Relaxed crystal structures

Ba2TiSe4 (P21/m), relaxed in HSEsol:
{"group": "P2_1/m", "cell": {"a": 7.034, "b": 6.961, "c": 9.188, "beta": 109.12}, "sites": [["Ba", "2e", 0.2096, 0.25, 0.0414], ["Ba", "2e", 0.2902, 0.25, 0.5777], ["Ti", "2e", 0.7893, 0.25, 0.2087], ["Se", "2e", 0.579, 0.25, 0.3632], ["Se", "2e", 0.6259, 0.25, 0.9397], ["Se", "4f", 0.0134, 0.5086, 0.2744]]}

Ba16Ti7SnSe32 (Cm), relaxed in HSEsol:
{"group": "Cm", "cell": {"a": 19.15, "b": 13.979, "c": 13.279, "beta": 105.55}, "sites": [["Ba", "2a", 0, 0, 0], ["Ba", "2a", 0.0963, 0, 0.7274], ["Ba", "2a", 0.2482, 0, 0.4988], ["Ba", "2a", 0.3457, 0, 0.228], ["Ba", "2a", 0.4972, 0, 0.9981], ["Ba", "2a", 0.5972, 0, 0.7295], ["Ba", "2a", 0.7467, 0, 0.4932], ["Ba", "2a", 0.8461, 0, 0.2245], ["Ba", "4b", 0.0664, 0.2503, 0.2878], ["Ba", "4b", 0.2195, 0.2481, 0.0603], ["Ba", "4b", 0.3174, 0.2481, 0.787], ["Ba", "4b", 0.469, 0.2496, 0.5587], ["Ti", "2a", 0.0312, 0, 0.4334], ["Ti", "2a", 0.2816, 0, 0.9334], ["Ti", "2a", 0.5309, 0, 0.4331], ["Ti", "4b", 0.0345, 0.2507, 0.8537], ["Ti", "4b", 0.2835, 0.2496, 0.3529], ["Sn", "2a", 0.7825, 0, 0.931], ["Se", "2a", 0.0194, 0, 0.252], ["Se", "2a", 0.1733, 0, 0.9861], ["Se", "2a", 0.2692, 0, 0.7512], ["Se", "2a", 0.4228, 0, 0.486], ["Se", "2a", 0.5185, 0, 0.251], ["Se", "2a", 0.6703, 0, 0.9925], ["Se", "2a", 0.7676, 0, 0.7394], ["Se", "2a", 0.922, 0, 0.4835], ["Se", "4b", 0.0464, 0.2502, 0.0354], ["Se", "4b", 0.1031, 0.1291, 0.5129], ["Se", "4b", 0.1028, 0.371, 0.5118], ["Se", "4b", 0.1435, 0.2525, 0.8024], ["Se", "4b", 0.2112, 0.1206, 0.2744], ["Se", "4b", 0.2117, 0.3784, 0.273], ["Se", "4b", 0.2962, 0.2497, 0.5347], ["Se", "4b", 0.3538, 0.128, 0.0128], ["Se", "4b", 0.3581, 0.3628, 0.0156], ["Se", "4b", 0.3917, 0.2486, 0.3001], ["Se", "4b", 0.462, 0.1209, 0.7739], ["Se", "4b", 0.4629, 0.3786, 0.7747]]}

Ba16ThTi7Se32 (Cm), relaxed in HSEsol:
{"group": "Cm", "cell": {"a": 19.091, "b": 14.032, "c": 13.483, "beta": 104.81}, "sites": [["Ba", "2a", 0, 0, 0], ["Ba", "2a", 0.0919, 0, 0.7018], ["Ba", "2a", 0.2444, 0, 0.4736], ["Ba", "2a", 0.3397, 0, 0.1989], ["Ba", "2a", 0.4863, 0, 0.9809], ["Ba", "2a", 0.5923, 0, 0.706], ["Ba", "2a", 0.7447, 0, 0.4737], ["Ba", "2a", 0.8426, 0, 0.2096], ["Ba", "4b", 0.0249, 0.2521, 0.4169], ["Ba", "4b", 0.1214, 0.2499, 0.145], ["Ba", "4b", 0.2614, 0.2532, 0.9068], ["Ba", "4b", 0.364, 0.2503, 0.626], ["Th", "2a", 0.832, 0, 0.7786], ["Ti", "2a", 0.0602, 0, 0.2757], ["Ti", "2a", 0.3069, 0, 0.7681], ["Ti", "2a", 0.5585, 0, 0.2695], ["Ti", "4b", 0.0431, 0.2379, 0.8421], ["Ti", "4b", 0.3053, 0.2458, 0.3404], ["Se", "2a", 0.0726, 0, 0.4536], ["Se", "2a", 0.1655, 0, 0.2143], ["Se", "2a", 0.3148, 0, 0.9472], ["Se", "2a", 0.4184, 0, 0.7239], ["Se", "2a", 0.5707, 0, 0.4486], ["Se", "2a", 0.667, 0, 0.2174], ["Se", "2a", 0.8142, 0, 0.9744], ["Se", "2a", 0.9198, 0, 0.6488], ["Se", "4b", 0.0406, 0.2474, 0.6677], ["Se", "4b", 0.107, 0.3722, 0.9241], ["Se", "4b", 0.1227, 0.1196, 0.9247], ["Se", "4b", 0.1978, 0.2462, 0.3969], ["Se", "4b", 0.2307, 0.3683, 0.6824], ["Se", "4b", 0.2368, 0.1284, 0.6885], ["Se", "4b", 0.2917, 0.2433, 0.1608], ["Se", "4b", 0.3761, 0.3746, 0.4159], ["Se", "4b", 0.3778, 0.1188, 0.4209], ["Se", "4b", 0.4277, 0.3009, 0.8739], ["Se", "4b", 0.4871, 0.1292, 0.1909], ["Se", "4b", 0.4891, 0.3702, 0.1993]]}

Ba16Ti7SnSe32 (Cm), no spin, relaxed in HSEsol:
{"group": "Cm", "cell": {"a": 19.149, "b": 13.979, "c": 13.279, "beta": 105.55}, "sites": [["Ba", "2a", -0.0008, 0, -0.0021], ["Ba", "2a", 0.0992, 0, 0.7293], ["Ba", "2a", 0.2506, 0, 0.4994], ["Ba", "2a", 0.3482, 0, 0.2287], ["Ba", "2a", 0.5, 0, 1], ["Ba", "2a", 0.5963, 0, 0.7274], ["Ba", "2a", 0.7502, 0, 0.5029], ["Ba", "2a", 0.8496, 0, 0.2342], ["Ba", "4b", 0.0299, 0.2497, 0.4396], ["Ba", "4b", 0.1274, 0.2496, 0.1687], ["Ba", "4b", 0.2789, 0.2481, 0.9404], ["Ba", "4b", 0.3768, 0.248, 0.6671], ["Sn", "2a", 0.8139, 0, 0.7964], ["Ti", "2a", 0.0655, 0, 0.2943], ["Ti", "2a", 0.3147, 0, 0.794], ["Ti", "2a", 0.5652, 0, 0.294], ["Ti", "4b", 0.0618, 0.2493, 0.8737], ["Ti", "4b", 0.3128, 0.2496, 0.3745], ["Se", "2a", 0.0778, 0, 0.4764], ["Se", "2a", 0.1736, 0, 0.2414], ["Se", "2a", 0.3272, 0, 0.9762], ["Se", "2a", 0.4231, 0, 0.7413], ["Se", "2a", 0.5769, 0, 0.4755], ["Se", "2a", 0.6743, 0, 0.2439], ["Se", "2a", 0.8288, 0, 0.988], ["Se", "2a", 0.926, 0, 0.7349], ["Se", "4b", 0.0499, 0.2498, 0.692], ["Se", "4b", 0.1334, 0.3786, 0.9527], ["Se", "4b", 0.1343, 0.1209, 0.9535], ["Se", "4b", 0.2046, 0.2486, 0.4273], ["Se", "4b", 0.2383, 0.3628, 0.7118], ["Se", "4b", 0.2425, 0.128, 0.7146], ["Se", "4b", 0.3001, 0.2497, 0.1927], ["Se", "4b", 0.3846, 0.3784, 0.4544], ["Se", "4b", 0.3851, 0.1206, 0.453], ["Se", "4b", 0.4529, 0.2525, 0.925], ["Se", "4b", 0.4932, 0.1291, 0.2145], ["Se", "4b", 0.4935, 0.371, 0.2156]]}

Ba16Ti7SiSe32 (Cm), relaxed in HSEsol:
{"group": "Cm", "cell": {"a": 19.116, "b": 13.915, "c": 13.255, "beta": 106.19}, "sites": [["Ba", "2a", 0, 0, 0], ["Ba", "2a", 0.0928, 0, 0.7202], ["Ba", "2a", 0.245, 0, 0.4893], ["Ba", "2a", 0.3437, 0, 0.2222], ["Ba", "2a", 0.498, 0, 0.9935], ["Ba", "2a", 0.5941, 0, 0.7224], ["Ba", "2a", 0.7481, 0, 0.4945], ["Ba", "2a", 0.8456, 0, 0.2241], ["Ba", "4b", 0.0283, 0.2507, 0.435], ["Ba", "4b", 0.1236, 0.2507, 0.1626], ["Ba", "4b", 0.2779, 0.2497, 0.9343], ["Ba", "4b", 0.3734, 0.249, 0.663], ["Ti", "2a", 0.3104, 0, 0.7869], ["Ti", "2a", 0.5603, 0, 0.287], ["Ti", "2a", 0.8123, 0, 0.7893], ["Ti", "4b", 0.0606, 0.2497, 0.8692], ["Ti", "4b", 0.3107, 0.2502, 0.3692], ["Si", "2a", 0.0591, 0, 0.2878], ["Se", "2a", 0.0743, 0, 0.4633], ["Se", "2a", 0.1615, 0, 0.233], ["Se", "2a", 0.3249, 0, 0.9699], ["Se", "2a", 0.4189, 0, 0.7349], ["Se", "2a", 0.575, 0, 0.4699], ["Se", "2a", 0.6688, 0, 0.2349], ["Se", "2a", 0.8258, 0, 0.9718], ["Se", "2a", 0.9208, 0, 0.7381], ["Se", "4b", 0.0463, 0.25, 0.6864], ["Se", "4b", 0.1334, 0.1203, 0.9477], ["Se", "4b", 0.1333, 0.3793, 0.9481], ["Se", "4b", 0.2023, 0.25, 0.4214], ["Se", "4b", 0.2378, 0.1293, 0.7073], ["Se", "4b", 0.2394, 0.3708, 0.7091], ["Se", "4b", 0.2971, 0.2498, 0.1865], ["Se", "4b", 0.3826, 0.1202, 0.4482], ["Se", "4b", 0.3834, 0.3791, 0.4498], ["Se", "4b", 0.4529, 0.2499, 0.9233], ["Se", "4b", 0.4878, 0.1296, 0.2079], ["Se", "4b", 0.4921, 0.3719, 0.2148]]}

Ba16HfTi7Se32 (Cm), relaxed in HSEsol:
{"group": "Cm", "cell": {"a": 19.172, "b": 13.988, "c": 13.3, "beta": 105.51}, "sites": [["Ba", "2a", 0, 0, 0], ["Ba", "2a", 0.0965, 0, 0.7259], ["Ba", "2a", 0.2476, 0, 0.4966], ["Ba", "2a", 0.3445, 0, 0.225], ["Ba", "2a", 0.4975, 0, 0.9967], ["Ba", "2a", 0.5931, 0, 0.7235], ["Ba", "2a", 0.746, 0, 0.4942], ["Ba", "2a", 0.8462, 0, 0.2293], ["Ba", "4b", 0.0265, 0.2501, 0.4364], ["Ba", "4b", 0.1238, 0.2505, 0.1647], ["Ba", "4b", 0.2759, 0.2482, 0.9367], ["Ba", "4b", 0.3739, 0.2482, 0.6637], ["Hf", "2a", 0.8132, 0, 0.792], ["Ti", "2a", 0.0625, 0, 0.292], ["Ti", "2a", 0.3126, 0, 0.7913], ["Ti", "2a", 0.561, 0, 0.2898], ["Ti", "4b", 0.0589, 0.2496, 0.8702], ["Ti", "4b", 0.3092, 0.2496, 0.3704], ["Se", "2a", 0.0752, 0, 0.4737], ["Se", "2a", 0.1701, 0, 0.2381], ["Se", "2a", 0.3248, 0, 0.9732], ["Se", "2a", 0.4206, 0, 0.7383], ["Se", "2a", 0.5738, 0, 0.4716], ["Se", "2a", 0.6693, 0, 0.2375], ["Se", "2a", 0.8266, 0, 0.9826], ["Se", "2a", 0.9265, 0, 0.7368], ["Se", "4b", 0.0464, 0.2503, 0.6885], ["Se", "4b", 0.1305, 0.3789, 0.9483], ["Se", "4b", 0.1315, 0.1213, 0.9496], ["Se", "4b", 0.2009, 0.2491, 0.4221], ["Se", "4b", 0.2366, 0.3661, 0.7071], ["Se", "4b", 0.2408, 0.1283, 0.7124], ["Se", "4b", 0.2965, 0.25, 0.1888], ["Se", "4b", 0.3812, 0.1206, 0.4489], ["Se", "4b", 0.3808, 0.3784, 0.4504], ["Se", "4b", 0.4505, 0.2516, 0.9222], ["Se", "4b", 0.4895, 0.1292, 0.2113], ["Se", "4b", 0.4908, 0.3709, 0.2135]]}

Ba16ZrTi7Se32 (Cm), relaxed in HSEsol:
{"group": "Cm", "cell": {"a": 19.173, "b": 13.988, "c": 13.306, "beta": 105.47}, "sites": [["Ba", "2a", 0, 0, 0], ["Ba", "2a", 0.0957, 0, 0.7266], ["Ba", "2a", 0.2484, 0, 0.4983], ["Ba", "2a", 0.3454, 0, 0.2266], ["Ba", "2a", 0.4963, 0, 0.9974], ["Ba", "2a", 0.5929, 0, 0.7229], ["Ba", "2a", 0.7465, 0, 0.4934], ["Ba", "2a", 0.8471, 0, 0.2293], ["Ba", "4b", 0.0664, 0.2499, 0.2867], ["Ba", "4b", 0.2191, 0.2482, 0.0597], ["Ba", "4b", 0.3173, 0.2483, 0.7866], ["Ba", "4b", 0.469, 0.2505, 0.5586], ["Zr", "2a", 0.7796, 0, 0.9309], ["Ti", "2a", 0.032, 0, 0.4335], ["Ti", "2a", 0.2804, 0, 0.9319], ["Ti", "2a", 0.5302, 0, 0.4311], ["Ti", "4b", 0.0343, 0.2505, 0.8532], ["Ti", "4b", 0.2837, 0.2495, 0.3528], ["Se", "2a", 0.0192, 0, 0.2518], ["Se", "2a", 0.1724, 0, 0.9848], ["Se", "2a", 0.2683, 0, 0.7501], ["Se", "2a", 0.4227, 0, 0.4851], ["Se", "2a", 0.5177, 0, 0.2495], ["Se", "2a", 0.6658, 0, 0.9869], ["Se", "2a", 0.7663, 0, 0.7392], ["Se", "2a", 0.9236, 0, 0.4857], ["Se", "4b", 0.0466, 0.2497, 0.0347], ["Se", "4b", 0.1019, 0.3708, 0.5095], ["Se", "4b", 0.1035, 0.1293, 0.5119], ["Se", "4b", 0.1428, 0.252, 0.8014], ["Se", "4b", 0.2117, 0.1205, 0.2744], ["Se", "4b", 0.2122, 0.3784, 0.2728], ["Se", "4b", 0.2963, 0.2499, 0.5344], ["Se", "4b", 0.3521, 0.1283, 0.0108], ["Se", "4b", 0.3569, 0.3659, 0.017], ["Se", "4b", 0.3921, 0.249, 0.3013], ["Se", "4b", 0.4615, 0.1213, 0.7737], ["Se", "4b", 0.4628, 0.379, 0.7752]]}

Ba16Ti7GeSe32 (Cm), relaxed in HSEsol:
{"group": "Cm", "cell": {"a": 19.124, "b": 13.93, "c": 13.264, "beta": 106.07}, "sites": [["Ba", "2a", 0, 0, 0], ["Ba", "2a", 0.0945, 0, 0.7229], ["Ba", "2a", 0.2451, 0, 0.4891], ["Ba", "2a", 0.3444, 0, 0.2223], ["Ba", "2a", 0.4983, 0, 0.9935], ["Ba", "2a", 0.595, 0, 0.7226], ["Ba", "2a", 0.748, 0, 0.4943], ["Ba", "2a", 0.845, 0, 0.2231], ["Ba", "4b", 0.0279, 0.2511, 0.4351], ["Ba", "4b", 0.1239, 0.2513, 0.162], ["Ba", "4b", 0.278, 0.2497, 0.9341], ["Ba", "4b", 0.374, 0.2491, 0.6628], ["Ti", "2a", 0.3115, 0, 0.787], ["Ti", "2a", 0.5607, 0, 0.2871], ["Ti", "2a", 0.8128, 0, 0.789], ["Ti", "4b", 0.0608, 0.2499, 0.8691], ["Ti", "4b", 0.3104, 0.2499, 0.3687], ["Ge", "2a", 0.0595, 0, 0.2887], ["Se", "2a", 0.0748, 0, 0.4697], ["Se", "2a", 0.1647, 0, 0.2303], ["Se", "2a", 0.3252, 0, 0.9698], ["Se", "2a", 0.4199, 0, 0.7351], ["Se", "2a", 0.575, 0, 0.4699], ["Se", "2a", 0.6692, 0, 0.2349], ["Se", "2a", 0.8258, 0, 0.9711], ["Se", "2a", 0.9216, 0, 0.7384], ["Se", "4b", 0.0469, 0.2501, 0.6866], ["Se", "4b", 0.1334, 0.1207, 0.9479], ["Se", "4b", 0.1334, 0.3794, 0.9479], ["Se", "4b", 0.2018, 0.2491, 0.4205], ["Se", "4b", 0.239, 0.1292, 0.7077], ["Se", "4b", 0.2401, 0.3708, 0.7089], ["Se", "4b", 0.2974, 0.2499, 0.1864], ["Se", "4b", 0.3824, 0.1202, 0.4478], ["Se", "4b", 0.3827, 0.379, 0.4488], ["Se", "4b", 0.453, 0.2495, 0.9229], ["Se", "4b", 0.4883, 0.1293, 0.208], ["Se", "4b", 0.4901, 0.3684, 0.2124]]}
